Relaxed surfaces of Ca5CuPb3 (P63/mcm)

Miller indices refer to the conventional cell with roughly a = 9.4 Å, c = 6.6 Å. A slab's termination, or an adsorbate's site, needn't be the most stable one. Unless it was free, the lattice is the bulk crystal's, which may come from another functional.

A (0001) slab (40 Ca, 8 Cu and 24 Pb atoms), relaxed in PBEsol with the first 30 atoms held:
72
Lattice="9.4557 0 0 0 16.3778 0 0 0 28.295" pbc="T T F"
Ca 2.402 0 12.488
Pb 5.629 0 12.488
Ca 8.255 2.08 12.488
Pb 1.913 3.314 12.488
Pb 6.641 4.875 12.488
Ca 3.527 6.109 12.488
Pb 0.901 8.189 12.488
Ca 7.13 8.189 12.488
Ca 3.527 10.269 12.488
Pb 6.641 11.503 12.488
Pb 1.913 13.064 12.488
Ca 8.255 14.298 12.488
Cu 0 0 14.148
Ca 4.728 2.73 14.148
Ca 0 5.459 14.148
Cu 4.728 8.189 14.148
Ca 0 10.919 14.148
Ca 4.728 13.648 14.148
Pb 3.826 0 15.807
Ca 7.054 0 15.807
Ca 1.201 2.08 15.807
Pb 7.542 3.314 15.807
Pb 2.815 4.875 15.807
Ca 5.929 6.109 15.807
Ca 2.326 8.189 15.807
Pb 8.554 8.189 15.807
Ca 5.929 10.269 15.807
Pb 2.815 11.503 15.807
Pb 7.542 13.064 15.807
Ca 1.201 14.298 15.807
Ca 4.709 2.721 7.53
Ca 9.432 5.423 7.536
Cu 4.815 8.085 8.256
Pb 7.615 3.144 8.906
Pb 2.85 4.957 9.07
Ca 6.051 10.446 9.211
Pb 3.766 0.101 9.276
Pb 8.398 8.063 9.334
Ca 7.019 16.374 9.333
Ca 1.2 2.095 9.363
Ca 2.208 8.203 9.356
Ca 1.313 14.239 9.351
Ca 5.988 5.893 9.459
Pb 2.909 11.427 9.546
Pb 7.668 13.188 9.519
Ca 0.005 10.845 10.63
Ca 4.752 13.74 10.623
Cu 4.783 8.264 10.668
Ca 4.743 2.761 10.833
Ca 9.452 5.367 10.826
Cu 9.451 16.328 10.936
Cu 4.732 8.139 17.359
Ca 9.44 10.95 17.462
Ca 4.732 13.556 17.469
Cu 9.4 0.075 17.627
Ca 4.723 2.656 17.665
Ca 9.431 5.551 17.672
Pb 1.819 3.238 18.749
Pb 6.515 4.999 18.776
Ca 8.196 14.082 18.836
Ca 2.52 0.014 18.939
Ca 3.415 6.05 18.944
Ca 3.528 10.284 18.932
Ca 7.165 8.185 18.962
Pb 0.962 8.29 19.019
Pb 5.785 16.252 18.961
Ca 8.132 2.257 19.084
Pb 1.878 13.146 19.225
Pb 6.569 11.333 19.389
Cu 9.368 16.274 20.039
Ca 0.019 10.91 20.765
Ca 4.752 13.612 20.759

A (0001) slab (20 Ca, 4 Cu and 12 Pb atoms), relaxed in PBEsol with the first 18 atoms held:
36
Lattice="9.4557 0 0 -4.7279 8.1889 0 0 0 26.6356" pbc="T T F"
Cu 0 0 10.829
Ca 4.728 2.73 10.829
Ca 0 5.459 10.829
Ca 2.402 0 12.488
Pb 5.629 0 12.488
Ca -1.201 2.08 12.488
Pb 1.913 3.314 12.488
Pb -2.815 4.875 12.488
Ca 3.527 6.109 12.488
Cu 0 0 14.148
Ca 4.728 2.73 14.148
Ca 0 5.459 14.148
Pb 3.826 0 15.807
Ca 7.054 0 15.807
Ca 1.201 2.08 15.807
Pb -1.913 3.314 15.807
Pb 2.815 4.875 15.807
Ca -3.527 6.109 15.807
Ca 4.728 2.73 7.461
Ca 0 5.459 7.461
Cu 0 0 8.38
Pb 3.621 0 8.962
Pb -1.81 3.136 8.962
Pb 2.917 5.053 8.962
Ca 6.864 0 9.38
Ca 1.296 2.244 9.38
Ca -3.432 5.945 9.38
Cu 0 0 17.447
Ca 4.728 2.73 17.617
Ca 0 5.459 17.617
Pb 5.752 0 18.78
Pb 1.852 3.207 18.78
Pb -2.876 4.982 18.78
Ca 2.518 0 18.918
Ca -1.259 2.18 18.918
Ca 3.469 6.009 18.918

A (10-12) slab (40 Ca, 8 Cu and 24 Pb atoms), relaxed in PBEsol with the first 26 atoms held:
72
Lattice="9.4557 0 0 0 17.6717 0 0 0 27.323" pbc="T T F"
Ca 0 6.306 11.611
Ca 4.728 15.142 11.611
Ca 2.402 0.623 12.124
Pb 5.629 0.623 12.124
Ca 2.326 9.459 12.124
Pb 8.554 9.459 12.124
Ca 4.728 3.776 12.636
Ca 0 12.612 12.636
Ca 5.929 7.531 12.905
Ca 8.255 16.367 12.905
Pb 2.815 6.388 13.368
Pb 1.913 15.224 13.368
Cu 0 1.247 13.662
Cu 4.728 10.082 13.662
Pb 7.542 4.941 13.955
Pb 6.641 13.777 13.955
Ca 1.201 3.798 14.418
Ca 3.527 12.633 14.418
Ca 0 7.553 14.687
Ca 4.728 16.388 14.687
Pb 3.826 1.87 15.199
Ca 7.054 1.87 15.199
Pb 0.901 10.706 15.199
Ca 7.13 10.706 15.199
Ca 4.728 5.023 15.712
Ca 0 13.859 15.712
Pb 7.536 2.843 8.109
Pb 6.543 11.531 8.141
Ca 4.622 14.021 8.343
Ca 0.137 5.187 8.42
Ca 1.014 1.279 8.456
Cu 9.138 16.218 8.524
Ca 3.632 10.135 8.608
Ca 6.765 17.409 9.09
Pb 0.986 8.283 9.162
Pb 3.614 17.128 9.191
Ca 7.188 8.42 9.266
Ca 0.075 11.33 9.327
Ca 4.603 2.558 9.377
Pb 7.665 14.139 9.724
Pb 6.64 5.176 10.057
Ca 3.573 6.48 10.132
Ca 1.4 15.045 10.231
Cu 9.326 17.574 10.559
Pb 1.883 3.699 10.826
Pb 2.998 12.377 10.814
Cu 4.895 9.248 11.001
Ca 8.261 2.574 11.422
Ca 6.12 11.688 11.485
Ca 1.392 17.312 15.838
Ca 3.533 8.755 15.901
Cu 0.168 2.081 16.322
Pb 6.611 7.629 16.497
Pb 7.726 16.624 16.509
Cu 4.598 11.427 16.764
Ca 6.128 13.956 17.092
Ca 8.301 4.848 17.191
Pb 1.912 6.153 17.266
Pb 2.937 14.862 17.6
Ca 9.331 8.771 17.946
Ca 4.803 -0.001 17.996
Ca 2.46 2.909 18.057
Pb 8.342 11.872 18.132
Pb 5.713 3.046 18.162
Ca 2.037 11.592 18.233
Ca 8.36 1.194 18.715
Cu 4.41 12.782 18.799
Ca 4.865 6.142 18.903
Ca 5.742 10.05 18.867
Ca 9.35 14.98 18.98
Pb 2.808 8.486 19.214
Pb 1.815 17.469 19.182

A (11-22) slab (40 Ca, 8 Cu and 24 Pb atoms), relaxed in PBEsol with the first 36 atoms held:
72
Lattice="11.5528 0 0 0 16.3778 0 0 0 24.8495" pbc="T T F"
Pb 7.955 8.189 10.226
Ca 1.933 6.109 10.398
Ca 1.933 10.269 10.398
Pb 7.127 3.314 10.808
Pb 7.127 13.064 10.808
Ca 1.012 0 11.045
Ca 6.727 0 11.088
Cu 9.646 0 11.067
Ca 3.87 2.73 11.067
Ca 9.646 5.459 11.067
Cu 3.87 8.189 11.067
Ca 9.646 10.919 11.067
Ca 3.87 13.648 11.067
Pb 0.613 3.314 11.326
Pb 0.613 13.064 11.326
Ca 5.806 6.109 11.735
Ca 5.806 10.269 11.735
Pb 11.337 8.189 11.907
Pb 4.085 0 12.943
Ca 9.617 2.08 13.115
Ca 9.617 14.298 13.115
Pb 3.257 4.875 13.524
Pb 3.257 11.503 13.524
Cu 0 0 13.783
Ca 5.776 2.73 13.783
Ca 0 5.459 13.783
Ca 2.857 8.189 13.805
Cu 5.776 8.189 13.783
Ca 8.696 8.189 13.761
Ca 0 10.919 13.783
Ca 5.776 13.648 13.783
Pb 8.296 4.875 14.042
Pb 8.296 11.503 14.042
Ca 1.936 2.08 14.451
Ca 1.936 14.298 14.451
Pb 7.468 0 14.623
Pb 0.697 0 7.744
Ca 5.968 1.96 8.032
Ca 5.968 14.418 8.032
Ca 1.996 2.896 8.094
Ca 1.996 13.482 8.094
Pb 11.192 4.967 8.302
Ca 7.832 5.503 8.302
Ca 7.832 10.875 8.302
Pb 11.192 11.411 8.302
Cu 2.303 8.189 8.622
Ca 5.121 8.189 8.564
Ca 10.867 8.189 8.65
Pb 4.741 4.852 8.728
Pb 4.741 11.526 8.728
Cu 8.173 0 8.832
Pb 3.601 0 8.979
Ca 9.979 2.147 9.054
Ca 9.979 14.231 9.054
Ca 5.444 6.042 15.795
Ca 5.444 10.336 15.795
Pb 0.269 8.189 15.87
Cu 7.249 8.189 16.018
Pb 10.681 3.337 16.121
Pb 10.681 13.041 16.121
Cu 1.567 0 16.227
Ca 4.556 0 16.2
Ca 10.301 0 16.286
Ca 7.591 2.686 16.547
Pb 4.23 3.222 16.548
Pb 4.23 13.155 16.548
Ca 7.591 13.692 16.547
Ca 1.873 5.293 16.756
Ca 9.455 6.229 16.817
Ca 9.455 10.149 16.817
Ca 1.873 11.085 16.756
Pb 3.172 8.189 17.105

A (10-11) slab (40 Ca, 8 Cu and 24 Pb atoms), relaxed in PBEsol with the first 30 atoms held:
72
Lattice="11.5528 0 0 3.8135 17.2553 0 0 0 25.374" pbc="T T F"
Pb 3.257 4.546 10.906
Pb 10.94 13.173 10.906
Ca 11.553 5.182 10.968
Ca 7.683 13.809 10.968
Ca 9.617 1.764 11.398
Pb 8.296 4.709 11.398
Ca 5.747 10.391 11.398
Pb 4.426 13.336 11.398
Ca 5.776 2.591 11.828
Ca 13.46 11.218 11.828
Pb 11.768 8.363 11.889
Pb 7.899 16.991 11.889
Cu 0 0 12.687
Ca 1.936 2.185 12.666
Ca 5.747 6.443 12.708
Cu 7.683 8.628 12.687
Ca 9.619 10.812 12.666
Ca 13.43 15.071 12.708
Pb 7.468 0.265 13.485
Ca 1.907 6.037 13.546
Pb 3.598 8.892 13.485
Ca 9.59 14.664 13.546
Pb 10.94 3.919 13.976
Ca 9.619 6.864 13.976
Pb 7.071 12.547 13.976
Ca 5.75 15.491 13.976
Ca 7.683 3.446 14.406
Ca 3.813 12.074 14.406
Pb 4.426 4.082 14.468
Pb 12.109 12.71 14.468
Ca 9.88 0.84 7.746
Ca 9.816 13.837 7.929
Cu 12.102 15.782 8.105
Ca 5.906 12.874 8.338
Ca 9.742 4.457 8.37
Pb 7.614 15.974 8.618
Pb 11.726 7.257 8.681
Pb 7.276 2.418 8.907
Ca 11.641 10.353 9.029
Pb 3.513 10.943 9.021
Ca 3.727 1.79 9.062
Ca 13.63 13.729 9.085
Ca 5.872 5.23 9.19
Pb 0.57 2.378 9.39
Pb 8.562 11.174 9.374
Cu 13.498 16.44 10.022
Ca 8.913 7.935 10.12
Ca 4.879 16.472 10.146
Ca 3.022 7.864 10.197
Ca 10.559 16.577 10.276
Cu 6.088 7.836 10.381
Cu 1.596 0.792 14.993
Ca 12.49 9.306 15.098
Ca 4.661 0.763 15.177
Ca 6.618 9.411 15.228
Ca 10.323 0.692 15.254
Cu 9.551 9.443 15.352
Pb 7.113 6.249 15.984
Pb 14.487 14.709 16
Ca 1.811 3.397 16.184
Ca 3.957 6.838 16.312
Ca 9.42 12.154 16.289
Ca 11.408 15.53 16.345
Pb 7.984 14.94 16.353
Pb 11.96 6.21 16.467
Pb 7.51 1.371 16.693
Pb 3.883 9.909 16.756
Ca 9.494 4.171 17.004
Ca 5.591 13.009 17.036
Cu 10.947 10.101 17.269
Ca 13.233 12.046 17.445
Ca 9.355 7.788 17.628
